Relaxed crystal structures

InNb3O9 (C2/c), relaxed in r2SCAN:
{"group": "C2/c", "cell": {"a": 15.084, "b": 7.466, "c": 10.682, "beta": 126.04}, "sites": [["In", "4c", 0.25, 0.25, 0], ["Nb", "4e", 0, 0.49, 0.25], ["Nb", "8f", 0.1238, 0.1086, 0.1805], ["O", "4a", 0, 0, 0], ["O", "8f", 0.0772, 0.3358, 0.2043], ["O", "8f", 0.0951, 0.3707, 0.9133], ["O", "8f", 0.1654, 0.0262, 0.8449], ["O", "8f", 0.2385, 0.1278, 0.1709]]}
